Relaxed structures from a DFT study of one CO2 molecule in porous organosilicate glass (SiCOH) with two methyl groups to three Si (modelled as Si27C18O45H54)

They can include metastable forms, forms that only their symmetry keeps from distorting, and reference structures, such as a clean host or a free molecule. Many lattices were held, and may come from another functional. Learned potentials proposed many of the starting structures, and made any amorphous part.

A cell of the film with one added CO2 (19 C, 54 H, 47 O and 27 Si atoms), relaxed in r2SCAN+rVV10:
147
Lattice="13.1147 -0.3886 -0.0922 -0.3884 13.3201 0.3641 -0.1153 0.3827 12.5071" pbc="T T T"
O 9.897 -0.204 -0.024
H 10.845 4.142 0.045
O 2.988 0.993 0.114
C 11.403 3.202 0.1
Si 10.787 12.123 0.441
H 11.146 9.698 0.507
C 10.269 10.355 0.492
Si 8.39 -0.068 0.568
O 0.771 4.875 0.686
Si 2.029 10.996 0.712
O 8.157 1.467 1.051
H 11.353 2.836 1.131
Si 2.166 5.552 1.155
O 1.669 9.573 1.352
H 9.687 10.159 1.399
H 6.565 4.056 1.54
Si 3.075 0.356 1.587
H 8.278 4.512 1.613
H 3.413 3.557 1.84
O 1.765 6.97 1.823
O 11.646 12.466 1.789
O 2.431 12.072 1.856
C 7.475 3.993 2.145
O 4.554 0.635 2.162
H 4.443 8.469 2.195
O 7.89 12.265 2.225
C 3.079 4.476 2.334
H 6.624 9.501 2.315
Si 2.02 8.429 2.448
Si 7.934 2.244 2.461
O 1.993 1.056 2.559
H 3.966 4.983 2.73
C 3.754 8.619 3.034
H 7.295 4.522 3.086
H 2.435 4.188 3.171
O 12.668 10.472 3.176
O 6.759 1.488 3.306
O 9.297 2.139 3.336
H 8.119 9.342 3.252
C 7.103 9.753 3.265
Si 11.871 11.882 3.275
Si 5.552 0.432 3.418
H 3.931 9.623 3.437
Si 7.191 11.569 3.515
O 0.937 8.62 3.649
O 5.712 12.225 3.743
H 4.012 7.889 3.808
H 11.383 6.395 3.915
Si 1.199 1.053 3.965
O 10.466 11.62 4.023
H 6.55 9.266 4.072
O 0.594 2.519 4.275
O -0.403 13.316 4.26
Si 0.28 9.913 4.361
H 9.931 7.08 4.675
O 4.793 0.714 4.809
Si 9.87 1.978 4.849
O 11.252 2.825 4.926
C 10.876 6.561 4.871
O 8.036 11.919 4.865
O 10.237 0.422 5.142
O 1.442 10.782 5.078
O 2.181 0.644 5.175
H 2.842 6.176 5.192
H 10.651 5.578 5.297
O 12.316 8.996 5.347
Si 9.591 12.159 5.289
Si 12.799 2.736 5.405
O 0.17 4.651 5.735
Si 3.617 0.313 5.851
H 8.414 3.645 5.927
H 7.719 2.017 6.021
Si 11.94 7.547 5.995
C 8.651 2.588 6.087
H 3.569 8.879 6.107
H 3.124 4.751 6.2
C 2.719 5.769 6.202
O 0.235 7.182 6.426
Si 2.174 10.848 6.528
O 3.301 12.022 6.474
O 6.038 10.358 6.593
Si 0.936 5.734 6.657
H 12.71 0.685 6.781
H 9.802 10.189 6.755
C 10.004 11.261 6.839
C 12.983 1.734 6.944
H 3.317 6.371 6.891
C 2.963 9.241 6.943
C 6.169 11.459 6.96
H 9.042 2.482 7.104
H 11.069 11.378 7.069
H 2.189 8.498 7.156
H 3.731 2.306 7.283
C 3.811 1.224 7.43
H 0.899 2.144 7.403
O 11.177 7.856 7.399
O 6.304 12.55 7.358
O 1.03 11.257 7.622
H 12.344 2.132 7.74
H 9.434 11.664 7.684
H 3.612 9.329 7.816
H 4.787 1.014 7.879
H 3.033 0.921 8.14
O 0.756 5.332 8.229
Si 11.675 8.012 8.942
H 4.551 7.211 9.059
O -0.192 9.439 9.099
Si 0.688 10.78 9.127
H 5.119 9.856 9.252
H 2.364 3.473 9.54
O 12.218 6.569 9.455
H 4.4 5.54 9.614
Si 0.393 5.995 9.663
H 9.967 9.584 9.702
H 9.408 7.907 9.847
H 5.02 11.55 9.776
O 2.088 10.508 9.882
O -0.14 11.953 9.873
H 3.81 2.555 10.016
C 4.483 6.577 9.95
C 10.269 8.569 9.978
C 4.94 10.51 10.11
O 1.653 6.872 10.173
C 2.934 3.091 10.393
H 5.42 6.68 10.506
O 1.265 0.786 10.603
O 0.043 4.794 10.67
H 5.741 10.328 10.834
H 7.095 0.576 10.948
Si 3.309 10.193 10.898
H 3.289 3.943 10.983
Si 3.044 7.082 10.985
H 10.542 8.568 11.036
Si -0.042 12.805 11.243
O 3.189 8.651 11.39
Si 1.914 2.009 11.467
O 11.592 12.828 11.642
H 6.835 12.192 11.762
H 10.788 2.848 11.97
H 9.536 10.471 12.136
O 0.714 2.801 12.213
Si -0.085 4.217 12.192
O 3.16 11.176 12.194
C 6.65 13.197 12.153
O 2.998 6.208 12.355
O 0.616 11.891 12.408
H 5.628 13.223 12.548

A cell of the film with one added CO2 (19 C, 54 H, 47 O and 27 Si atoms), relaxed in r2SCAN+rVV10:
147
Lattice="13.1147 -0.3886 -0.0922 -0.3884 13.3201 0.3641 -0.1153 0.3827 12.5071" pbc="T T T"
O 9.897 -0.16 -0.036
O 3.199 1.061 0.213
C 10.535 10.474 0.233
H 11.456 9.891 0.342
Si 10.866 12.274 0.446
O 0.981 5.233 0.47
Si 8.398 -0.193 0.591
Si 2.094 11.128 0.727
H 11.606 3.08 0.856
Si 2.417 5.75 1.039
H 9.821 10.115 0.983
O 8.01 1.289 1.138
O 1.738 9.671 1.297
H 3.547 3.631 1.508
H 7.871 4.343 1.597
O 11.78 6.638 1.561
Si 3.13 0.422 1.688
H 6.22 3.704 1.659
O 2.089 7.103 1.858
O 2.501 12.137 1.93
O 11.563 12.562 1.891
C 3.204 4.48 2.109
C 7.167 3.765 2.204
H 6.753 9.306 2.191
O 8.034 12.081 2.207
C 12.302 5.938 2.338
O 4.532 0.68 2.43
O 1.943 1.126 2.531
Si 7.829 2.085 2.542
Si 2.061 8.591 2.467
H 4.462 8.961 2.539
H 4.068 4.885 2.646
H 2.486 4.097 2.841
H 6.989 4.313 3.134
O 12.789 5.23 3.131
H 8.217 9.181 3.177
C 7.189 9.562 3.162
O 12.596 10.533 3.202
O 9.259 2.15 3.309
C 3.66 8.983 3.284
Si 7.231 11.377 3.436
Si 11.829 11.954 3.357
Si 5.603 0.197 3.539
O 6.828 1.246 3.528
O 0.797 8.63 3.494
O 5.731 12.028 3.517
H 3.662 9.978 3.74
H 6.623 9.044 3.941
Si 1.255 1.062 3.994
H 3.902 8.242 4.053
O 10.461 11.698 4.159
Si 0.064 9.812 4.316
O -0.395 13.377 4.314
O 0.743 2.523 4.462
H 2.179 6.014 4.461
H 10.544 5.988 4.53
Si 9.807 1.975 4.833
O 11.296 2.607 4.841
O 7.964 11.717 4.847
O 4.945 0.198 5.009
O 2.324 0.522 5.067
O 11.968 8.776 5.073
O 9.91 0.407 5.235
O 1.159 10.541 5.256
H 9.406 7.047 5.39
Si 9.453 12.127 5.363
Si 12.764 2.558 5.521
H 2.883 4.765 5.495
C 2.413 5.754 5.498
C 10.327 6.464 5.49
H 8.571 3.889 5.757
H 3.137 6.474 5.886
H 7.711 2.364 6.035
C 8.699 2.836 6.027
O -0.032 4.445 6.121
Si 11.716 7.517 6.075
H 10.147 5.664 6.216
O -0.006 7.077 6.263
Si 3.222 13.361 6.285
H 3.451 8.789 6.389
Si 0.87 5.727 6.496
H 12.688 0.345 6.63
O 3.024 11.789 6.644
Si 1.885 10.635 6.7
H 9.788 10.176 6.815
C 12.839 1.384 6.943
C 9.866 11.261 6.927
H 9.102 2.794 7.045
H 3.782 2.103 7.245
H 1.987 8.24 7.228
C 2.71 9.054 7.15
H 10.893 11.484 7.237
C 3.788 1.03 7.458
H 0.695 1.832 7.54
O 11.35 8.14 7.531
H 12.071 1.621 7.688
H 9.195 11.576 7.734
O 0.719 11.043 7.769
H 4.732 0.794 7.959
O 1.236 5.66 8.085
H 3.225 9.133 8.11
H 2.972 0.818 8.158
H 4.707 10.684 8.798
H 4.839 7.345 8.966
Si 11.681 8.021 9.117
O 12.508 6.643 9.347
Si 0.504 10.871 9.361
Si 0.764 6.191 9.537
H 2.834 3.521 9.589
H 4.595 5.695 9.552
O 12.599 9.278 9.576
C 4.745 11.062 9.824
H 4.732 12.155 9.775
C 4.741 6.732 9.869
H 9.537 7.102 9.854
H 9.519 8.872 9.883
O 1.937 10.574 10.033
O -0.113 12.244 9.957
H 4.17 2.45 10.061
O 1.919 7.147 10.14
C 10.13 7.99 10.097
H 5.7 10.76 10.262
C 3.368 3.089 10.441
H 5.686 6.789 10.419
O 0.498 4.902 10.468
O 1.455 0.989 10.68
Si 3.339 10.452 10.838
Si 3.342 7.324 10.908
H 7.063 0.366 10.977
H 3.826 3.906 11.011
H 10.345 7.975 11.17
O 3.545 8.898 11.26
Si 0.064 13.074 11.334
Si 2.226 2.151 11.529
H 11.183 2.986 11.692
H 10.004 10.65 11.748
H 6.945 11.999 11.797
O 11.75 13.205 11.78
Si 0.254 4.45 12.018
O 1.119 3.094 12.239
H 11.011 4.689 12.169
O 3.217 11.363 12.19
C 6.681 12.988 12.185
C 11.602 3.779 12.319
O 3.295 6.48 12.298
O 0.681 12.095 12.471
H 5.663 12.931 12.587

A cell of the film with one added CO2 (19 C, 54 H, 47 O and 27 Si atoms), relaxed in r2SCAN+rVV10:
147
Lattice="13.1147 -0.3886 -0.0922 -0.3884 13.3201 0.3641 -0.1153 0.3827 12.5071" pbc="T T T"
O 9.895 -0.199 -0.054
O 3.098 1.045 0.163
H 11.39 9.819 0.414
C 10.471 10.412 0.356
Si 10.848 12.212 0.448
Si 8.395 -0.151 0.576
O 0.795 5.027 0.664
Si 2.055 11.064 0.689
H 11.425 2.84 1.02
O 8.107 1.348 1.136
Si 2.224 5.64 1.129
H 9.82 10.109 1.184
O 1.691 9.627 1.302
Si 3.097 0.388 1.631
H 3.419 3.584 1.716
H 6.589 3.947 1.694
H 8.309 4.376 1.736
O 11.608 12.567 1.847
O 1.895 7.045 1.857
O 2.487 12.102 1.857
O 7.967 12.11 2.177
O 4.523 0.672 2.317
C 7.509 3.865 2.281
C 3.116 4.49 2.253
H 4.477 8.651 2.32
Si 2.046 8.531 2.449
H 6.756 9.335 2.35
O 1.94 1.065 2.533
Si 7.942 2.103 2.565
H 4.018 4.953 2.666
H 2.469 4.182 3.081
C 3.739 8.814 3.113
H 7.355 4.39 3.229
O 12.647 10.561 3.191
H 8.217 9.268 3.347
C 7.189 9.645 3.305
Si 11.847 11.967 3.324
O 6.78 1.362 3.44
O 9.327 1.948 3.401
Si 5.573 0.298 3.486
H 3.863 9.839 3.479
Si 7.22 11.473 3.476
O 0.906 8.695 3.599
O 5.719 12.11 3.58
H 3.972 8.126 3.932
Si 1.227 1.081 3.982
H 11.26 6.309 3.991
H 6.62 9.172 4.11
O 10.452 11.694 4.077
O -0.423 13.394 4.319
O 0.69 2.561 4.35
Si 0.221 9.948 4.351
H 9.838 7.021 4.783
O 7.99 11.908 4.841
O 4.886 0.401 4.937
Si 9.877 1.895 4.932
O 11.291 2.681 4.944
H 2.728 6.123 4.983
C 10.793 6.515 4.96
O 2.262 0.625 5.126
O 1.355 10.785 5.149
O 12.221 8.975 5.27
O 10.142 0.35 5.374
H 10.593 5.551 5.438
Si 9.523 12.109 5.351
Si 12.824 2.708 5.462
H 8.5 3.725 5.831
O 0.07 4.654 5.811
Si 3.612 0.218 5.922
H 3.024 4.699 5.983
C 2.668 5.736 6.006
Si 11.9 7.552 5.996
H 7.726 2.151 6.08
C 8.685 2.679 6.097
H 2.416 8.398 6.305
O 0.217 7.208 6.379
Si 0.929 5.764 6.613
H 3.348 6.313 6.638
H 9.77 9.997 6.564
Si 2.023 10.771 6.632
H 3.934 9.231 6.676
O 3.109 11.973 6.712
H 12.825 0.652 6.834
C 9.886 11.057 6.807
C 2.873 9.163 6.936
C -0.069 2.102 7.092
H 9.071 2.659 7.122
H 10.92 11.201 7.141
H 3.823 2.314 7.201
C 3.833 1.243 7.429
O 11.193 7.905 7.415
H 0.956 2.176 7.468
H 9.222 11.295 7.642
O 0.808 11.052 7.685
H 12.38 2.078 7.79
H 4.79 1.014 7.91
H 2.785 8.827 7.974
H 3.035 1.04 8.152
O 0.893 5.438 8.209
H 4.767 10.158 8.901
H 4.639 7.273 9.038
Si 11.533 7.978 9.004
Si 0.49 10.789 9.246
O 12.547 9.206 9.31
O 10.21 1.469 9.395
O 12.266 6.59 9.424
C 9.93 0.337 9.455
H 4.335 5.591 9.492
H 4.662 11.801 9.541
H 2.56 3.561 9.597
Si 0.487 6.086 9.637
H 9.282 7.367 9.737
H 9.487 9.128 9.682
C 4.709 10.744 9.822
C 4.509 6.595 9.889
O -0.138 12.135 9.895
O 9.237 12.528 9.854
H 3.969 2.571 10.039
C 9.976 8.186 9.951
O 1.873 10.423 9.987
O 1.699 7.028 10.156
C 3.126 3.144 10.437
H 5.449 6.581 10.449
H 5.634 10.584 10.384
O 1.375 0.907 10.632
O 0.2 4.863 10.638
Si 3.248 10.272 10.831
Si 3.114 7.169 10.948
H 7.034 0.552 10.993
H 3.528 3.974 11.028
H 10.171 8.197 11.027
O 3.346 8.731 11.337
Si 0.017 12.965 11.274
Si 2.062 2.104 11.507
H 6.871 12.154 11.714
O 11.681 13.062 11.706
H 10.956 2.857 11.832
H 9.848 10.557 11.923
O 3.157 11.255 12.134
Si 0.026 4.313 12.164
C 6.648 13.127 12.161
O 0.894 2.94 12.251
O 3.042 6.301 12.32
H 10.794 4.519 12.431
O 0.636 12.012 12.428
C 11.39 3.604 12.503
H 5.636 13.086 12.58

A cell of the film with one added CO2 (19 C, 54 H, 47 O and 27 Si atoms), relaxed in r2SCAN+rVV10:
147
Lattice="13.1147 -0.3886 -0.0922 -0.3884 13.3201 0.3641 -0.1153 0.3827 12.5071" pbc="T T T"
O 9.833 -0.26 -0.023
C 11.515 3.224 0.04
O 3.112 1.047 0.178
H 11.373 9.802 0.35
C 10.435 10.367 0.318
Si 10.797 12.171 0.444
C 12.365 7.288 0.547
Si 8.353 -0.223 0.648
O 0.78 5.046 0.71
Si 2.028 11.046 0.702
O 8.031 1.304 1.11
H 11.443 2.874 1.076
H 9.806 10.028 1.149
Si 2.227 5.638 1.16
O 1.686 9.617 1.349
O 11.771 7.097 1.534
Si 3.13 0.368 1.636
H 6.396 3.847 1.586
H 8.089 4.374 1.556
H 3.403 3.573 1.746
O 1.908 7.046 1.893
O 2.492 12.089 1.853
O 11.557 12.495 1.851
C 7.336 3.845 2.147
O 4.576 0.613 2.297
C 3.114 4.484 2.281
H 4.515 8.631 2.291
O 7.995 12.135 2.329
Si 7.878 2.127 2.503
Si 2.089 8.531 2.49
H 6.755 9.353 2.457
O 1.997 1.052 2.56
H 4.025 4.94 2.684
H 2.47 4.187 3.115
H 7.18 4.404 3.075
C 3.799 8.809 3.1
O 12.652 10.518 3.194
O 9.294 2.099 3.298
Si 11.841 11.919 3.327
H 8.225 9.262 3.44
C 7.199 9.645 3.413
Si 5.583 0.306 3.524
O 6.795 1.366 3.463
H 3.939 9.837 3.452
Si 7.245 11.47 3.612
O 0.977 8.693 3.665
O 5.744 12.108 3.728
H 4.048 8.13 3.923
Si 1.223 1.068 3.976
H 11.364 6.263 3.959
O 10.474 11.643 4.132
H 6.634 9.163 4.215
O 0.669 2.552 4.301
O -0.415 13.372 4.277
Si 0.239 9.939 4.379
H 9.912 6.989 4.673
Si 9.871 1.998 4.818
O 11.284 2.79 4.836
O 4.842 0.492 4.94
C 10.853 6.479 4.902
H 2.762 6.175 5.038
O 8.033 11.867 4.979
O 10.163 0.451 5.212
O 2.214 0.634 5.168
O 1.344 10.823 5.169
O 12.247 8.957 5.298
Si 12.804 2.733 5.395
H 10.624 5.521 5.379
Si 9.58 12.172 5.39
H 8.494 3.795 5.782
O 0.123 4.654 5.775
Si 3.587 0.252 5.938
H 7.738 2.21 6.014
C 8.692 2.745 6.023
H 3.073 4.734 6.007
Si 11.907 7.518 5.987
C 2.697 5.762 6.05
H 2.425 8.427 6.28
O 0.224 7.193 6.421
Si 0.947 5.751 6.628
H 3.949 9.258 6.634
Si 2.04 10.798 6.64
H 12.716 0.658 6.741
H 3.356 6.338 6.705
O 3.133 11.997 6.7
C 12.942 1.713 6.927
C 2.892 9.185 6.913
H 9.908 10.232 6.857
C 10.055 11.313 6.941
H 9.097 2.706 7.039
H 3.759 2.332 7.245
H 11.117 11.48 7.156
H 0.836 2.159 7.442
O 11.142 7.846 7.385
C 3.791 1.259 7.458
H 12.247 2.075 7.694
O 0.847 11.086 7.713
H 9.476 11.682 7.793
H 4.751 1.043 7.937
H 2.824 8.834 7.948
H 2.995 1.032 8.176
O 0.88 5.374 8.214
H 4.731 10.124 8.906
Si 11.512 7.951 8.966
H 4.72 7.233 9.1
O 12.454 9.243 9.223
Si 0.457 10.777 9.249
O 12.311 6.603 9.383
H 4.472 11.788 9.434
H 2.542 3.531 9.598
H 4.436 5.554 9.576
Si 0.508 6.073 9.631
H 9.388 8.979 9.601
H 9.319 7.218 9.767
C 4.611 10.76 9.786
C 9.951 8.097 9.925
O -0.138 12.124 9.923
H 3.949 2.54 10.039
C 4.577 6.568 9.96
O 1.789 10.314 10.026
O 1.762 6.979 10.109
C 3.112 3.119 10.437
H 5.541 10.725 10.361
H 5.499 6.585 10.549
O 1.341 0.897 10.69
O 0.19 4.891 10.675
Si 3.193 10.234 10.83
H 6.969 0.194 11.049
H 3.523 3.952 11.018
Si 3.138 7.14 10.961
H 10.143 8.194 10.996
O 3.358 8.704 11.349
Si -0.017 12.948 11.307
Si 2.057 2.097 11.533
O 11.639 13.035 11.719
H 10.968 2.835 11.902
H 9.809 10.515 11.886
H 6.804 11.866 12.019
O -0.297 8.264 12.145
O 3.106 11.228 12.125
Si 0.031 4.327 12.196
O 0.915 2.965 12.284
O 3.027 6.285 12.34
C 6.586 12.897 12.317
H 10.791 4.512 12.453
O 0.592 11.988 12.466
H 5.579 12.916 12.747

A cell of the film with one added CO2 (19 C, 54 H, 47 O and 27 Si atoms), relaxed in r2SCAN+rVV10:
147
Lattice="13.1147 -0.3886 -0.0922 -0.3884 13.3201 0.3641 -0.1153 0.3827 12.5071" pbc="T T T"
O 3.1 0.976 0.184
H 5.64 12.487 0.31
O 9.396 12.962 0.323
C 10.489 10.313 0.356
O 0.922 5.162 0.535
H 11.428 9.759 0.457
Si 10.781 12.13 0.468
Si 2.017 11.028 0.711
H 11.488 3.081 0.882
Si 7.935 13.024 1.027
O 8.027 1.241 1.112
Si 2.336 5.72 1.107
H 9.812 9.98 1.151
O 1.664 9.575 1.3
H 3.502 3.6 1.513
H 8.129 4.304 1.511
H 6.427 3.811 1.562
Si 3.101 0.327 1.656
O 2.465 12.044 1.895
O 11.49 12.508 1.888
O 1.983 7.029 1.988
C 7.37 3.801 2.118
C 3.188 4.45 2.129
O 4.539 0.587 2.327
H 4.463 8.816 2.402
O 7.986 12.082 2.358
O 1.956 1.035 2.547
Si 7.881 2.078 2.496
Si 2.045 8.55 2.509
H 6.749 9.301 2.498
H 4.078 4.859 2.618
H 2.513 4.064 2.901
H 7.23 4.382 3.035
C 3.709 8.939 3.187
O 12.63 10.569 3.239
O 9.291 2.034 3.301
Si 11.796 11.955 3.368
Si 5.568 0.285 3.536
O 6.778 1.345 3.455
H 8.195 9.225 3.515
C 7.169 9.607 3.46
O 0.873 8.702 3.627
H 3.774 9.97 3.551
Si 7.218 11.434 3.64
O 5.721 12.085 3.734
H 11.242 6.359 3.915
Si 1.21 1.077 3.977
H 3.97 8.265 4.01
O 10.448 11.662 4.195
O 12.647 13.041 4.207
O 0.711 2.575 4.335
H 6.588 9.136 4.257
Si 0.192 9.947 4.397
H 2.556 6.129 4.674
Si 9.857 1.981 4.827
O 11.294 2.731 4.815
H 9.816 6.982 4.771
C 10.79 6.498 4.902
O 4.849 0.481 4.962
O 7.994 11.847 5.01
O 2.211 0.595 5.14
O 1.329 10.766 5.207
O 10.094 0.443 5.293
H 10.631 5.505 5.333
O 12.184 8.97 5.307
Si 12.797 2.703 5.415
Si 9.53 12.165 5.446
H 8.539 3.861 5.713
H 3.018 4.737 5.655
C 2.639 5.764 5.704
Si 3.575 0.237 5.933
O 0.059 4.626 5.851
H 7.724 2.311 5.99
C 8.697 2.814 5.992
Si 11.882 7.513 5.973
H 3.377 6.372 6.233
O 0.215 7.193 6.324
Si 0.985 5.773 6.512
H 2.384 8.387 6.452
H 3.935 9.225 6.64
H 12.746 0.592 6.706
Si 2.038 10.779 6.67
O 3.126 11.982 6.692
C 12.922 1.65 6.925
H 9.855 10.209 6.891
H 9.088 2.794 7.014
C 2.899 9.182 6.995
C 9.983 11.291 6.996
H 3.677 2.336 7.209
H 11.033 11.475 7.248
C 3.745 1.268 7.443
O 11.172 7.789 7.41
H 0.797 2.126 7.478
H 12.185 1.962 7.674
O 0.86 11.093 7.753
H 9.368 11.637 7.833
H 4.713 1.095 7.924
O 1.138 5.506 8.113
H 2.905 8.907 8.054
H 2.956 1.03 8.166
O 6.826 8.988 8.69
H 4.644 10.651 8.764
H 4.892 7.038 9.04
Si 11.585 7.902 8.979
O 12.424 9.263 9.238
Si 0.436 10.79 9.28
O 12.504 6.623 9.362
H 4.04 12.179 9.398
H 2.693 3.473 9.6
Si 0.725 6.119 9.554
H 4.558 5.453 9.741
C 4.43 11.197 9.686
H 9.404 7.093 9.77
H 9.518 8.866 9.782
C 6.886 9.122 9.85
O -0.161 12.142 9.939
C 4.736 6.504 9.983
C 10.059 7.94 9.998
H 4.046 2.433 10.098
O 1.933 7.045 10.103
O 1.734 10.304 10.104
H 5.365 11.37 10.226
C 3.216 3.045 10.46
O 0.432 4.87 10.527
H 5.661 6.559 10.567
O 1.312 0.919 10.692
Si 3.21 10.361 10.775
Si 3.328 7.237 10.918
O 6.956 9.261 11.009
H 3.637 3.866 11.05
H 10.288 7.927 11.068
O 3.621 8.827 11.115
Si -0.033 12.963 11.326
Si 2.089 2.078 11.537
H 6.512 13.432 11.458
H 11.088 2.981 11.712
O 11.626 13.032 11.759
H 9.919 10.431 11.902
Si 0.173 4.406 12.072
O 3.113 11.238 12.149
H 6.716 11.785 12.087
H 10.94 4.688 12.18
O 0.994 3.017 12.275
C 11.509 3.768 12.346
O 3.192 6.53 12.372
C 6.523 12.825 12.369
O 0.598 12.006 12.474

A cell of the film with one added CO2 (19 C, 54 H, 47 O and 27 Si atoms), relaxed in r2SCAN+rVV10:
147
Lattice="13.1147 -0.3886 -0.0922 -0.3884 13.3201 0.3641 -0.1153 0.3827 12.5071" pbc="T T T"
O 3.076 0.972 0.18
H 5.666 12.495 0.305
O 9.421 13.001 0.341
C 10.448 10.324 0.404
H 11.38 9.751 0.458
Si 10.786 12.135 0.48
O 0.9 5.085 0.604
Si 2.023 11.01 0.705
H 11.452 3.041 0.959
Si 7.951 13.065 1.027
O 8.028 1.287 1.081
Si 2.316 5.683 1.125
H 9.812 10.014 1.24
O 1.683 9.556 1.3
H 3.523 3.59 1.55
H 6.418 3.848 1.535
H 8.116 4.354 1.503
Si 3.102 0.318 1.649
O 2.458 12.037 1.885
O 11.526 12.513 1.886
O 1.959 7.006 1.986
C 7.356 3.841 2.099
C 3.216 4.452 2.153
O 4.553 0.574 2.294
H 4.488 8.706 2.363
H 6.742 9.373 2.423
O 7.998 12.15 2.376
Si 7.878 2.119 2.47
Si 2.064 8.526 2.502
O 1.978 1.026 2.567
H 4.115 4.885 2.604
H 2.57 4.079 2.955
H 7.203 4.414 3.019
C 3.748 8.877 3.152
O 12.661 10.57 3.239
O 9.29 2.085 3.273
O 6.78 1.372 3.424
H 8.204 9.252 3.412
C 7.178 9.638 3.39
Si 11.821 11.954 3.367
Si 5.575 0.306 3.517
H 3.852 9.913 3.491
O 0.916 8.707 3.641
Si 7.231 11.458 3.634
O 5.736 12.106 3.751
H 11.362 6.393 3.867
Si 1.223 1.077 3.992
H 3.994 8.214 3.989
H 6.609 9.134 4.175
O 10.464 11.655 4.178
O 12.662 13.039 4.218
O 0.719 2.578 4.333
Si 0.242 9.963 4.399
H 9.906 7.053 4.643
Si 9.862 2.002 4.795
O 11.302 2.748 4.792
H 2.631 6.118 4.798
C 10.857 6.543 4.828
O 4.846 0.528 4.934
O 8.014 11.823 5.013
O 10.095 0.457 5.233
O 2.213 0.605 5.169
H 10.649 5.554 5.247
O 1.387 10.796 5.185
O 12.254 8.996 5.335
Si 12.801 2.709 5.408
Si 9.55 12.173 5.426
H 8.557 3.874 5.714
H 3.047 4.722 5.796
C 2.666 5.749 5.829
Si 3.598 0.26 5.933
O 0.072 4.627 5.856
H 7.732 2.326 5.968
C 8.709 2.821 5.976
Si 11.914 7.528 5.959
H 3.379 6.356 6.394
O 0.23 7.19 6.354
H 2.348 8.402 6.503
Si 0.978 5.762 6.565
H 3.93 9.2 6.584
H 12.722 0.595 6.696
Si 2.079 10.808 6.657
O 3.178 12.002 6.686
C 12.909 1.651 6.916
H 9.894 10.253 6.913
H 9.101 2.783 6.997
C 2.913 9.199 6.991
C 10.026 11.336 6.989
H 3.71 2.352 7.219
H 11.082 11.524 7.217
C 3.78 1.284 7.446
O 11.155 7.787 7.375
H 0.786 2.115 7.469
H 12.177 1.972 7.665
O 0.894 11.136 7.729
H 9.43 11.705 7.83
H 4.751 1.107 7.921
H 2.966 8.96 8.057
H 2.995 1.04 8.17
O 1.067 5.484 8.17
O 6.814 8.783 8.824
H 4.709 10.579 8.796
Si 11.564 7.914 8.944
H 4.728 7.043 8.98
O 12.507 9.21 9.168
Si 0.469 10.784 9.246
O 12.381 6.58 9.373
H 4.167 12.129 9.435
H 2.614 3.476 9.606
H 4.312 5.44 9.59
Si 0.623 6.109 9.598
H 9.341 7.264 9.738
H 9.549 9.029 9.686
C 4.509 11.128 9.719
C 4.565 6.459 9.892
C 10.036 8.083 9.946
O -0.183 12.099 9.931
C 6.884 8.929 9.981
H 3.991 2.458 10.086
O 1.777 10.335 10.069
O 1.796 7.079 10.153
H 5.444 11.254 10.271
H 5.51 6.417 10.444
C 3.152 3.051 10.459
O 0.351 4.868 10.586
O 1.308 0.876 10.681
Si 3.233 10.34 10.781
Si 3.231 7.216 10.912
H 10.252 8.095 11.017
H 3.562 3.876 11.053
O 3.578 8.792 11.135
O 6.959 9.077 11.138
Si -0.039 12.921 11.316
H 6.542 13.415 11.446
Si 2.049 2.054 11.533
H 11.013 2.973 11.788
O 11.624 12.994 11.751
H 9.817 10.442 11.982
Si 0.119 4.365 12.122
H 6.756 11.785 12.114
O 3.126 11.224 12.15
O 0.924 2.959 12.268
H 10.902 4.674 12.285
C 11.46 3.743 12.426
O 3.135 6.482 12.357
C 6.552 12.831 12.372
O 0.599 11.965 12.461
